Relaxed point defects in GeMgP2 (P41212)

Each is one defect in a periodic cell, named by the atoms that it adds and removes. Nearby atoms may have rearranged, and its site needn't be the most stable one. Unless it was free, the lattice is the bulk crystal's, which may come from another functional.

Li in place of one Mg atom (Ge12LiMg11P24, charge +1), relaxed in r2SCAN:
48
Lattice="-6.6949 6.6949 0 -6.6949 0 -8.2228 -6.6949 -6.6949 8.2228" pbc="T T T"
P -11.377 2.191 -6.307
Mg -8.831 2.094 -6.174
Ge -11.237 4.526 -6.205
P -12.258 5.38 -4.296
Ge -7.919 -1.185 -4.175
Mg -5.454 1.192 -4.059
Mg -12.059 1.285 -4.055
P -11.852 -1.263 -3.988
P -14.59 1.103 -4.047
P -8.03 1.186 -3.946
P -9.077 4.653 -2.216
P -8.305 -2.273 -2.117
Ge -15.389 2.08 -2.117
Ge -8.869 2.321 -2.059
Mg -10.941 -2.326 -1.969
P -17.763 1.884 -2.002
Mg -12.161 4.462 -1.891
P -4.456 1.824 -1.807
P -11.23 2.108 -1.813
Mg -14.619 -1.27 -0.179
P -7.96 1.386 -0.175
P -14.412 -5.323 -0.133
Li -9.17 -0.767 -0.087
P -14.581 1.265 -0.105
Mg -7.863 5.504 -0.132
Ge -12.055 -5.534 -0.049
P -18.68 -1.194 0.055
P -11.886 -1.093 0.083
Ge -5.663 1.149 0.1
Ge -12.227 1.283 0.082
P -5.873 -1.289 0.633
P -7.775 -1.738 1.707
P -11.296 -4.452 1.931
Mg -8.613 -4.186 1.969
Ge -11.893 -2.29 1.981
P -15.565 -2.044 2.109
P -11.359 2.145 2.05
Mg -8.792 2.165 2.055
P -8.859 4.721 2.083
Ge -4.466 -2.2 2.244
P -12.384 -1.474 4.016
Ge -7.469 -1.205 4.01
P -8.146 -5.534 4.148
Ge -14.795 -1.174 4.109
Mg -12.282 1.085 4.129
P -8.673 -2.258 5.774
Mg -11.205 -2.324 6.125
Ge -8.77 -4.592 6.168

Li in place of one Mg atom (Ge12LiMg11P24, atomic moments summing to 0.5 μB), loosely relaxed in r2SCAN:
48
Lattice="-6.6949 6.6949 0 -6.6949 0 -8.2228 -6.6949 -6.6949 8.2228" pbc="T T T"
P -11.472 2.296 -6.29
Mg -8.93 2.077 -6.158
Ge -11.189 4.629 -6.187
P -12.2 5.453 -4.287
Ge -7.886 -1.275 -4.134
Mg -12.284 1.262 -4.119
Mg -5.568 1.288 -4.117
P -8.108 1.074 -3.988
P -8.484 -2.295 -2.155
P -8.695 4.437 -2.177
Ge -15.565 2.082 -2.067
Mg -11.288 4.596 -2.088
Mg -11.04 -2.041 -2.034
Ge -8.889 2.078 -2.042
P -11.243 -4.577 -1.936
P -11.266 2.066 -1.933
P -4.55 2.077 -1.928
P -14.621 1.241 -0.129
P -7.912 1.199 -0.144
Ge -12.212 -5.406 -0.01
Mg -14.488 -1.296 0.012
Li -7.902 -1.285 -0.005
Ge -12.252 1.247 -0.013
Ge -5.558 1.313 0
Mg -7.809 5.432 -0.013
P -18.655 -1.058 0.105
P -11.951 -1.084 0.131
P -5.294 -1.022 0.127
P -11.446 -4.397 1.93
P -11.481 2.267 1.915
Mg -8.932 2.027 2.038
Mg -8.888 -4.583 2.052
Ge -11.156 -2.064 2.073
Ge -4.551 -2.093 2.059
P -8.857 4.596 2.142
P -15.518 -2.083 2.188
P -8.778 -2.055 2.159
P -12.18 -1.256 3.995
P -5.464 -1.279 4.015
Ge -14.556 -1.257 4.12
Ge -7.847 -1.299 4.118
Mg -12.268 1.283 4.124
P -8.118 -5.62 4.245
P -8.125 1.037 4.232
P -8.62 -2.285 6.06
Ge -8.874 -4.616 6.188
Mg -11.146 -2.067 6.155
P -7.895 -5.416 8.115
